Relaxed surfaces of HoNiAl (P-62m)

Miller indices refer to the conventional cell with roughly a = 7.0 Å, c = 3.8 Å. A slab's termination, or an adsorbate's site, needn't be the most stable one. Unless it was free, the lattice is the bulk crystal's, which may come from another functional.

A (11-21) slab (15 Al, 15 Ho and 15 Ni atoms), relaxed in r2SCAN with the first 15 atoms held:
45
Lattice="7.9202 0 0 -1.2438 7.8219 0 0 0 26.9419" pbc="T T F"
Ni 3.622 4.243 11.513
Al 5.247 6.147 11.587
Ni 2.716 0.089 12.793
Ni -0.338 2.697 12.793
Ho 5.399 0.926 13.003
Ho 0.067 5.478 13.003
Al 5.247 3.962 13.397
Al 3.089 5.804 13.397
Ho 2.345 2.747 13.654
Al 0.381 0.446 14.149
Ni 5.433 6.365 14.074
Ni 4.527 2.211 15.355
Ni 1.473 4.818 15.355
Ho 7.21 3.048 15.565
Ho 1.878 7.599 15.565
Ho 4.235 1.239 7.907
Ho 0.559 4.377 7.907
Ni 5.799 3.464 7.958
Ni 2.51 6.271 7.958
Al 7.362 1.532 8.297
Al 0.357 7.511 8.297
Ho 5.341 6.258 8.565
Ni 1.752 2.053 8.972
Al 3.413 3.999 8.965
Ni 5.734 0.574 10.118
Ni -0.334 5.753 10.118
Ho 6.155 3.368 10.484
Ho 2.36 6.608 10.484
Al 3.42 1.841 10.824
Al 1.281 3.666 10.824
Ho 0.512 0.599 11.113
Al 6.135 0.1 15.946
Al -0.864 6.075 15.946
Ho 4.164 4.879 16.173
Ni 0.552 0.647 16.643
Al 2.2 2.577 16.612
Ni 6.365 4.358 17.989
Ni 3.304 6.971 17.989
Ho 4.959 1.911 18.103
Ho 1.108 5.197 18.103
Al 2.259 0.517 18.539
Al 0.155 2.312 18.539
Ho 5.984 7.011 18.657
Ni 2.521 2.953 18.9
Al 4.06 4.757 19.131

A (11-20) slab (9 Al, 9 Ho and 9 Ni atoms), relaxed in r2SCAN with the first 9 atoms held:
27
Lattice="3.7872 0 0 0 12.0482 0 0 0 24.7531" pbc="T T F"
Al 1.894 6.024 11.148
Ho 0 3.506 11.332
Ho 0 8.543 11.332
Ho 0 0 12.216
Ni 1.894 2.008 12.786
Ni 0 6.024 12.786
Ni 1.894 10.04 12.786
Al 1.894 4.606 13.605
Al 1.894 7.443 13.605
Al 1.894 0 7.828
Ho 0 2.464 7.939
Ho 0 9.584 7.939
Ho 0 6.024 8.775
Ni 1.894 3.97 9.315
Ni 1.894 8.078 9.315
Ni 0 0 9.431
Al 1.894 1.432 10.15
Al 1.894 10.616 10.15
Al 1.894 0 14.547
Ho 0 2.532 14.766
Ho 0 9.516 14.766
Ho 0 6.024 15.705
Ni 1.894 3.861 16.049
Ni 1.894 8.188 16.049
Ni 0 0 16.235
Al 1.894 1.417 16.933
Al 1.894 10.631 16.933

A (10-10) slab (9 Al, 9 Ho and 9 Ni atoms), relaxed in r2SCAN with the first 12 atoms held:
27
Lattice="3.7872 0 0 0 6.9561 0 0 0 32.8229" pbc="T T F"
Al 1.894 2.659 13.105
Ni 1.894 0 13.694
Ho 0 4.932 14.205
Ho 0 1.454 15.192
Ni 1.894 3.478 15.702
Al 1.894 6.137 16.292
Ni 0 0 17.71
Al 1.894 1.638 17.71
Ho 0 4.048 17.71
Al 1.894 6.137 19.129
Ni 1.894 3.478 19.718
Ho 0 1.454 20.229
Ni 1.894 3.375 7.965
Ho 0 1.493 8.267
Ho 0 4.936 9.178
Ni 1.894 0.041 9.757
Al 1.894 2.671 10.305
Ho 0 0.571 11.686
Ni 0 3.477 11.672
Al 1.894 5.124 11.682
Ho 0 4.968 21.196
Ni 1.894 0.098 21.908
Al 1.894 2.712 22.276
Al 1.894 5.193 23.618
Ho 0 0.726 23.802
Ni 0 3.659 23.778
Al 1.894 2.907 24.994

A (20-21) slab (15 Al, 15 Ho and 15 Ni atoms), relaxed in r2SCAN with the first 16 atoms held:
45
Lattice="6.9561 0 0 3.478 9.6778 0 0 0 26.3411" pbc="T T F"
Al 7.775 3.563 11.138
Ho 2.908 5.928 11.206
Ni 6.956 5.928 11.206
Al 7.775 8.293 11.275
Ho 2.024 0.782 11.592
Ni 3.478 3.196 11.599
Al 5.318 7.41 12.385
Ni 6.956 1.946 13.171
Ho 5.502 4.36 13.177
Al 7.775 6.527 13.495
Al 4.297 1.579 13.632
Ni 6.956 8.892 13.563
Ho 9.864 8.892 13.563
Ho 2.024 3.746 13.95
Ni 3.478 6.16 13.956
Al 1.84 0.696 14.742
Al 5.404 1.346 7.931
Ho 8.97 8.072 8.567
Al 0.883 0.558 8.747
Ni 3.338 5.621 8.7
Ho 2.879 2.928 8.869
Ni 6.939 2.857 8.946
Al 7.792 5.198 8.935
Ni 3.485 0.247 9.115
Ho 5.536 7.483 9.283
Al 5.321 4.436 9.933
Ni 3.497 8.623 10.749
Ho 5.479 1.383 10.898
Ho 5.504 7.308 15.463
Ni 6.946 4.914 15.612
Al 7.74 9.495 15.831
Ni 3.429 2.179 15.937
Ho 6.371 2.156 15.895
Al 4.304 4.543 15.948
Ho 8.951 6.728 16.335
Ni 3.478 9.118 16.427
Al 1.818 3.665 17.194
Ni 6.751 8.002 17.739
Ho 1.981 0.668 17.847
Ni 3.556 5.239 18.097
Al 4.308 2.878 18.161
Ho 6.358 5.2 18.275
Al 4.326 7.521 18.291
Ni 6.752 2.457 18.418
Ho 8.876 9.601 18.552

A (21-30) slab (15 Al, 15 Ho and 15 Ni atoms), relaxed in r2SCAN with the first 14 atoms held:
45
Lattice="3.7872 0 0 0 18.404 0 0 0 25.9656" pbc="T T F"
Al 1.894 5.335 11.019
Ho 0 10.398 11.272
Ni 1.894 17.089 11.465
Ni 0 13.146 12.224
Ho 0 3.513 12.597
Ho 0 7.122 12.803
Al 1.894 14.693 12.76
Al 1.894 1.005 12.892
Ni 1.894 9.202 12.983
Al 1.894 11.907 13.296
Ho 0 16.971 13.549
Ni 1.894 5.258 13.742
Ni 0 1.315 14.501
Ho 0 10.086 14.874
Ni 0 0.016 8.015
Ho 0 8.798 8.11
Al 1.894 1.431 8.314
Ho 0 12.441 8.312
Al 1.894 6.364 8.494
Ni 1.894 14.475 8.669
Al 1.894 17.041 8.67
Ho 0 3.894 8.986
Ni 1.894 10.534 9.17
Ni 0 6.623 10.029
Ho 0 15.319 10.337
Al 1.894 8.172 10.498
Ho 0 0.541 10.561
Ni 1.894 2.68 10.566
Al 1.894 12.83 10.619
Al 1.894 2.858 15.042
Al 1.894 7.593 15.14
Ho 0 13.694 15.055
Ni 1.894 15.815 15.349
Al 1.894 0.089 15.569
Ho 0 5.128 15.78
Ni 1.894 11.794 16.202
Ni 0 7.899 16.838
Ho 0 16.666 17.189
Ni 1.894 4.068 17.293
Al 1.894 9.365 17.272
Ho 0 1.943 17.379
Al 1.894 14.137 17.4
Al 1.894 6.586 17.721
Ni 1.894 0.096 17.983
Ho 0 11.754 18.044

A (21-31) slab (18 Al, 18 Ho and 18 Ni atoms), relaxed in r2SCAN with the first 22 atoms held:
54
Lattice="7.9202 0 0 0.5671 10.2682 0 0 0 26.7286" pbc="T T F"
Al 7.057 8.278 11.196
Ni 6.676 0.506 11.253
Ni 4.527 4.378 11.578
Ho 7.21 5.24 11.573
Ho 4.156 7.166 11.749
Ho 3.121 2.074 12.389
Al 6.143 2.487 12.688
Al 2.192 5.062 12.802
Ni 3.283 9.596 12.879
Al 0.381 0.704 13.148
Ni 0.567 3.2 13.204
Ni 6.338 7.071 13.53
Ho 1.101 7.934 13.524
Ho 5.966 9.86 13.701
Ho 4.932 4.767 14.34
Al 7.954 5.181 14.64
Ni 4.527 2.022 14.831
Al 4.003 7.755 14.753
Al 2.192 3.397 15.099
Ni 2.378 5.893 15.156
Ho 2.345 0.359 15.476
Ni 8.149 9.765 15.481
Ho 4.18 10.034 7.845
Ho 0.53 1.826 8.035
Ni 1.525 9.256 7.985
Ho 7.909 6.982 8.49
Al 3.075 7.385 8.809
Al 7.099 9.886 8.896
Ni 7.441 4.203 9.149
Al 5.239 5.623 9.229
Ni 5.403 8.065 9.32
Ni 2.7 1.608 9.645
Ho 5.377 2.518 9.627
Ho 2.288 4.444 9.842
Ho 1.88 9.68 10.482
Ni 1.439 6.877 10.827
Al 4.92 10.054 10.761
Al 0.347 2.382 10.895
Ho 7.217 2.29 15.604
Ho 6.765 7.458 16.242
Al 5.273 0.201 16.582
Al 1.866 7.831 16.694
Ni 6.315 4.702 16.871
Al 4.119 6.182 17.059
Ni 4.161 8.636 17.072
Ho 4.148 3.027 17.396
Ni 1.474 2.144 17.538
Ho 1.044 4.965 17.541
Ho 0.625 10.117 18.207
Al 3.176 0.363 18.462
Al 7.063 2.814 18.528
Ni 7.954 7.551 18.473
Ni 5.507 1.002 18.775
Al 5.803 8.793 18.823

A (11-21) slab (12 Al, 12 Ho and 12 Ni atoms), relaxed in r2SCAN with the first 18 atoms held:
36
Lattice="7.9202 0 0 -1.2438 7.8219 0 0 0 24.3802" pbc="T T F"
Ni 5.771 0.575 10.232
Ni -0.338 5.79 10.232
Ho 6.176 3.356 10.442
Ho 2.345 6.626 10.442
Al 3.436 1.84 10.835
Al 1.278 3.682 10.835
Ho 0.534 0.625 11.093
Ni 3.622 4.243 11.513
Al 5.247 6.147 11.587
Ni 2.716 0.089 12.793
Ni -0.338 2.697 12.793
Ho 5.399 0.926 13.003
Ho 0.067 5.478 13.003
Al 5.247 3.962 13.397
Al 3.089 5.804 13.397
Ho 2.345 2.747 13.654
Al 0.381 0.446 14.149
Ni 5.433 6.365 14.074
Ho 4.274 1.246 7.941
Ni 5.813 3.477 7.922
Ho 0.56 4.417 7.941
Ni 2.521 6.287 7.922
Al 7.39 1.543 8.281
Al 0.363 7.54 8.281
Ho 5.36 6.279 8.606
Ni 1.772 2.076 8.975
Al 3.421 4.008 8.951
Ni 4.546 2.237 15.45
Ni 1.495 4.841 15.45
Ho 7.214 3.071 15.562
Ho 1.9 7.607 15.562
Al 6.252 0.185 16.006
Al -0.799 6.203 16.006
Ho 4.177 4.894 16.114
Ni 0.705 0.826 16.415
Al 2.251 2.637 16.606

A (11-21) slab (12 Al, 12 Ho and 12 Ni atoms), relaxed in r2SCAN with the first 18 atoms held:
36
Lattice="7.9202 0 0 -1.2438 7.8219 0 0 0 24.3802" pbc="T T F"
Ho 4.274 1.246 6.691
Ni 5.813 3.477 6.672
Ho 0.56 4.417 6.691
Ni 2.521 6.287 6.672
Al 7.39 1.543 7.031
Al 0.363 7.54 7.031
Ho 5.36 6.279 7.356
Ni 1.772 2.076 7.725
Al 3.421 4.008 7.701
Ni 5.771 0.575 8.982
Ni -0.338 5.79 8.982
Ho 6.176 3.356 9.192
Ho 2.345 6.626 9.192
Al 3.436 1.84 9.585
Al 1.278 3.682 9.585
Ho 0.534 0.625 9.843
Ni 3.622 4.243 10.263
Al 5.247 6.147 10.337
Ni 2.725 0.067 11.57
Ni -0.362 2.702 11.57
Ho 5.402 0.911 11.777
Ho 0.052 5.478 11.777
Al 5.232 3.943 12.14
Al 3.072 5.787 12.14
Ho 2.346 2.749 12.348
Al 0.381 0.447 12.812
Ni 5.413 6.342 12.836
Ni 4.542 2.235 14.185
Ni 1.494 4.837 14.185
Ho 7.209 3.068 14.306
Ho 1.898 7.602 14.306
Al 6.26 0.179 14.749
Al -0.806 6.211 14.749
Ho 4.173 4.889 14.86
Ni 0.706 0.827 15.093
Al 2.248 2.634 15.314

A (11-21) slab (12 Al, 12 Ho and 12 Ni atoms), relaxed in r2SCAN with the first 18 atoms held:
36
Lattice="7.9202 0 0 -1.2438 7.8219 0 0 0 24.3802" pbc="T T F"
Al 2.251 2.637 6.525
Ni 0.705 0.826 6.715
Ho 4.177 4.894 7.016
Al 6.252 0.185 7.124
Al -0.799 6.203 7.124
Ho 7.214 3.071 7.568
Ho 1.9 7.607 7.568
Ni 4.546 2.237 7.68
Ni 1.495 4.841 7.68
Al 0.381 0.446 8.982
Ni 5.433 6.365 9.056
Ho 2.345 2.747 9.476
Al 5.247 3.962 9.734
Al 3.089 5.804 9.734
Ho 5.399 0.926 10.127
Ho 0.067 5.478 10.127
Ni 2.716 0.089 10.337
Ni -0.338 2.697 10.337
Al 5.236 6.135 11.534
Ni 3.611 4.231 11.587
Ho 0.506 0.592 12.022
Al 3.42 1.843 12.3
Al 1.283 3.667 12.3
Ho 6.158 3.372 12.644
Ho 2.363 6.611 12.644
Ni 5.735 0.572 12.993
Ni -0.336 5.753 12.993
Ni 1.746 2.045 14.157
Al 3.405 3.989 14.157
Ho 5.337 6.253 14.544
Al 7.356 1.527 14.825
Al 0.353 7.504 14.825
Ho 4.232 1.234 15.213
Ni 5.793 3.458 15.168
Ho 0.555 4.373 15.213
Ni 2.506 6.264 15.168

A (11-21) slab with H added as an adsorbate (12 Al, 1 H, 12 Ho and 12 Ni atoms), relaxed in r2SCAN with the first 18 atoms held:
37
Lattice="7.9202 0 0 -1.2438 7.8219 0 0 0 24.3802" pbc="T T F"
Ho 4.274 1.246 6.691
Ni 5.813 3.477 6.672
Ho 0.56 4.417 6.691
Ni 2.521 6.287 6.672
Al 7.39 1.543 7.031
Al 0.363 7.54 7.031
Ho 5.36 6.279 7.356
Ni 1.772 2.076 7.725
Al 3.421 4.008 7.701
Ni 5.771 0.575 8.982
Ni -0.338 5.79 8.982
Ho 6.176 3.356 9.192
Ho 2.345 6.626 9.192
Al 3.436 1.84 9.585
Al 1.278 3.682 9.585
Ho 0.534 0.625 9.843
Ni 3.622 4.243 10.263
Al 5.247 6.147 10.337
Ni 2.726 0.07 11.558
Ni -0.368 2.696 11.589
Ho 5.399 0.916 11.791
Ho 0.062 5.47 11.771
Al 3.07 5.796 12.15
Al 5.222 3.959 12.153
Ho 2.341 2.741 12.333
Al 0.413 0.427 12.808
Ni 5.402 6.37 12.846
Ni 4.487 2.19 14.145
Ni 1.422 4.768 14.162
Ho 7.145 3.001 14.312
Ho 1.899 7.563 14.354
Al -0.836 6.137 14.711
Al 6.151 0.121 14.771
Ho 4.085 4.865 14.884
Ni 0.603 0.722 15.112
Al 2.162 2.553 15.285
H 3.673 6.945 15.626

A (11-21) slab with H added as an adsorbate (12 Al, 1 H, 12 Ho and 12 Ni atoms), relaxed in r2SCAN with the first 18 atoms held:
37
Lattice="7.9202 0 0 -1.2438 7.8219 0 0 0 24.3802" pbc="T T F"
Ho 4.274 1.246 6.691
Ni 5.813 3.477 6.672
Ho 0.56 4.417 6.691
Ni 2.521 6.287 6.672
Al 7.39 1.543 7.031
Al 0.363 7.54 7.031
Ho 5.36 6.279 7.356
Ni 1.772 2.076 7.725
Al 3.421 4.008 7.701
Ni 5.771 0.575 8.982
Ni -0.338 5.79 8.982
Ho 6.176 3.356 9.192
Ho 2.345 6.626 9.192
Al 3.436 1.84 9.585
Al 1.278 3.682 9.585
Ho 0.534 0.625 9.843
Ni 3.622 4.243 10.263
Al 5.247 6.147 10.337
Ni -0.368 2.693 11.533
Ni 2.73 0.065 11.566
Ho 5.398 0.915 11.776
Ho 0.053 5.471 11.803
Al 5.232 3.949 12.141
Al 3.078 5.797 12.152
Ho 2.339 2.758 12.346
Al 0.395 0.455 12.799
Ni 5.419 6.347 12.847
Ni 4.596 2.228 14.193
Ho 7.269 3.108 14.263
Ni 1.536 4.909 14.325
Ho 1.909 7.635 14.339
Al 6.295 0.231 14.723
Al -0.8 6.258 14.745
Ho 4.242 4.92 14.885
Ni 0.741 0.89 15.076
Al 2.307 2.659 15.305
H 2.313 5.766 15.492

A (11-21) slab with H added as an adsorbate (12 Al, 1 H, 12 Ho and 12 Ni atoms), relaxed in r2SCAN with the first 18 atoms held:
37
Lattice="7.9202 0 0 -1.2438 7.8219 0 0 0 24.3802" pbc="T T F"
Al 2.251 2.637 6.525
Ni 0.705 0.826 6.715
Ho 4.177 4.894 7.016
Al 6.252 0.185 7.124
Al -0.799 6.203 7.124
Ho 7.214 3.071 7.568
Ho 1.9 7.607 7.568
Ni 4.546 2.237 7.68
Ni 1.495 4.841 7.68
Al 0.381 0.446 8.982
Ni 5.433 6.365 9.056
Ho 2.345 2.747 9.476
Al 5.247 3.962 9.734
Al 3.089 5.804 9.734
Ho 5.399 0.926 10.127
Ho 0.067 5.478 10.127
Ni 2.716 0.089 10.337
Ni -0.338 2.697 10.337
Al 5.248 6.143 11.528
Ni 3.616 4.244 11.597
Ho 0.519 0.607 12.039
Al 3.421 1.86 12.291
Al 1.282 3.685 12.315
Ho 2.371 6.639 12.607
Ho 6.161 3.385 12.652
Ni 5.745 0.601 12.993
Ni -0.316 5.772 13.04
Ni 1.759 2.058 14.18
Al 3.392 4.03 14.161
Ho 5.31 6.274 14.526
Al 7.358 1.553 14.842
Al 0.313 7.518 14.805
Ho 4.243 1.254 15.186
Ni 5.785 3.477 15.173
Ho 0.544 4.39 15.246
Ni 2.437 6.287 15.238
H 1.218 6.648 16.23

A (11-21) slab with CH3 added as an adsorbate (12 Al, 1 C, 3 H, 12 Ho and 12 Ni atoms), relaxed in r2SCAN with the first 18 atoms held:
40
Lattice="7.9202 0 0 -1.2438 7.8219 0 0 0 24.3802" pbc="T T F"
Ho 4.274 1.246 6.691
Ni 5.813 3.477 6.672
Ho 0.56 4.417 6.691
Ni 2.521 6.287 6.672
Al 7.39 1.543 7.031
Al 0.363 7.54 7.031
Ho 5.36 6.279 7.356
Ni 1.772 2.076 7.725
Al 3.421 4.008 7.701
Ni 5.771 0.575 8.982
Ni -0.338 5.79 8.982
Ho 6.176 3.356 9.192
Ho 2.345 6.626 9.192
Al 3.436 1.84 9.585
Al 1.278 3.682 9.585
Ho 0.534 0.625 9.843
Ni 3.622 4.243 10.263
Al 5.247 6.147 10.337
Ni 2.722 0.068 11.581
Ni -0.36 2.698 11.581
Ho 5.409 0.905 11.75
Ho 0.045 5.484 11.75
Al 5.223 3.95 12.149
Al 3.08 5.778 12.149
Ho 2.342 2.744 12.4
Al 0.377 0.441 12.803
Ni 5.415 6.344 12.818
Ni 4.623 2.208 14.087
Ni 1.455 4.911 14.089
Ho 7.241 3.077 14.278
Ho 1.901 7.633 14.278
Al 6.288 0.185 14.721
Al -0.805 6.238 14.721
Ho 4.156 4.868 14.939
Ni 0.758 0.887 15.095
Al 2.309 2.707 15.417
C 3.201 3.751 16.997
H 4.286 3.635 17.164
H 2.917 4.805 17.162
H 2.744 3.22 17.837

A (11-21) slab with CH3 added as an adsorbate (12 Al, 1 C, 3 H, 12 Ho and 12 Ni atoms), relaxed in r2SCAN with the first 18 atoms held:
40
Lattice="7.9202 0 0 -1.2438 7.8219 0 0 0 24.3802" pbc="T T F"
Ho 4.274 1.246 6.691
Ni 5.813 3.477 6.672
Ho 0.56 4.417 6.691
Ni 2.521 6.287 6.672
Al 7.39 1.543 7.031
Al 0.363 7.54 7.031
Ho 5.36 6.279 7.356
Ni 1.772 2.076 7.725
Al 3.421 4.008 7.701
Ni 5.771 0.575 8.982
Ni -0.338 5.79 8.982
Ho 6.176 3.356 9.192
Ho 2.345 6.626 9.192
Al 3.436 1.84 9.585
Al 1.278 3.682 9.585
Ho 0.534 0.625 9.843
Ni 3.622 4.243 10.263
Al 5.247 6.147 10.337
Ni -0.362 2.707 11.55
Ni 2.714 0.062 11.585
Ho 5.392 0.918 11.76
Ho 0.051 5.483 11.808
Al 5.236 3.943 12.146
Al 3.085 5.787 12.147
Ho 2.336 2.745 12.327
Al 0.354 0.48 12.8
Ni 5.44 6.331 12.886
Ni 4.491 2.189 14.14
Ni 1.457 4.791 14.147
Ho 7.171 3.08 14.336
Ho 1.835 7.544 14.301
Al 6.185 0.186 14.705
Al -0.857 6.101 14.815
Ho 4.173 4.822 14.867
Ni 0.618 0.749 15.089
Al 2.182 2.571 15.275
C 6.361 4.801 16.422
H 6.717 3.785 16.671
H 5.378 4.864 16.928
H 6.982 5.432 17.068

A (11-21) slab with CH3 added as an adsorbate (12 Al, 1 C, 3 H, 12 Ho and 12 Ni atoms), relaxed in r2SCAN with the first 18 atoms held:
40
Lattice="7.9202 0 0 -1.2438 7.8219 0 0 0 24.3802" pbc="T T F"
Al 2.251 2.637 6.525
Ni 0.705 0.826 6.715
Ho 4.177 4.894 7.016
Al 6.252 0.185 7.124
Al -0.799 6.203 7.124
Ho 7.214 3.071 7.568
Ho 1.9 7.607 7.568
Ni 4.546 2.237 7.68
Ni 1.495 4.841 7.68
Al 0.381 0.446 8.982
Ni 5.433 6.365 9.056
Ho 2.345 2.747 9.476
Al 5.247 3.962 9.734
Al 3.089 5.804 9.734
Ho 5.399 0.926 10.127
Ho 0.067 5.478 10.127
Ni 2.716 0.089 10.337
Ni -0.338 2.697 10.337
Ni 3.61 4.229 11.585
Al 5.229 6.152 11.553
Ho 0.532 0.597 12.011
Al 3.444 1.84 12.306
Al 1.286 3.663 12.297
Ho 6.157 3.403 12.634
Ho 2.359 6.604 12.674
Ni -0.359 5.765 12.935
Ni 5.766 0.595 12.973
Ni 1.808 2.064 14.156
Al 3.417 4.026 14.172
Ho 5.344 6.315 14.624
Al 7.426 1.61 14.755
Al 0.409 7.524 14.812
Ni 5.827 3.506 15.148
Ho 4.32 1.214 15.227
Ho 0.595 4.473 15.173
Ni 2.665 6.332 15.328
C 3.905 7.04 16.823
H 4.968 6.77 17.001
H 5.096 0.203 17.334
H 3.354 6.371 17.501
